Computed properties of LiAlPb2O6 (P-31m)

LiAlPb2O6 was derived from LiGaPb2O6 (P-31m; itself a randomly generated crystal) by replacing Ga by Al.

How was it computed?
We optimised the atoms and lattice with plane-wave r2SCAN in VASP, keeping the symmetry. For comparison we relaxed it with PBEsol (VASP) and the machine-learned potential MACE-MPA-0.

Computing times, on virtual CPUs of a shared Intel Xeon server
Method | k-points | One run
r2SCAN (VASP) | 7×7×7 | 3.6 min on 1 CPU
PBEsol (VASP) | 7×7×7 | 1.9 min on 1 CPU
LAK (VASP) | 7×7×7 | 4.2 min on 1 CPU
MACE-MPA-0 | n/a | under 1 s on 1 CPU
One run is the wall time to compute the 10-atom cell from scratch, at fixed geometry with those k-points, plus any analysis of its bands, orbitals and charges, which differs between methods.

Spin-orbit coupling is left out of the properties listed below, though the crystal holds Pb.

Where are the atoms?
{"space_group": "P-31m (No. 162)", "abc_angstrom": [5.325, 5.325, 4.618], "angles": [90, 90, 120], "sites": [["Li", "1b", 0, 0, 0.5], ["O", "6k", 0, 0.7005, 0.247], ["Al", "1a", 0, 0, 0], ["Pb", "2d", 0.3333, 0.6667, 0.5]]}

Pb has 6 O at 2.21 Å.

What is known of its stability?
At 0 K, MACE-MPA-0 finds no imaginary vibration in a supercell of 80 atoms.

What does the calculation predict?
Property | Method and value
Band gap (eV) | r2SCAN gives 0.34, PBEsol gives 0.00
Formation energy (eV/atom) | r2SCAN gives −1.567, PBEsol gives −1.462, MACE-MPA-0 gives −1.505
Volume per atom (Å³) | r2SCAN gives 11.34, PBEsol gives 11.38, MACE-MPA-0 gives 11.86
Bulk modulus (GPa) | MACE-MPA-0 gives 133
Harmonic-mean electron mass (m_e) | r2SCAN gives 0.105

In r2SCAN the gap is nearly direct; the valence edge is mainly O p; the conduction edge is mainly Pb s, O p and O s.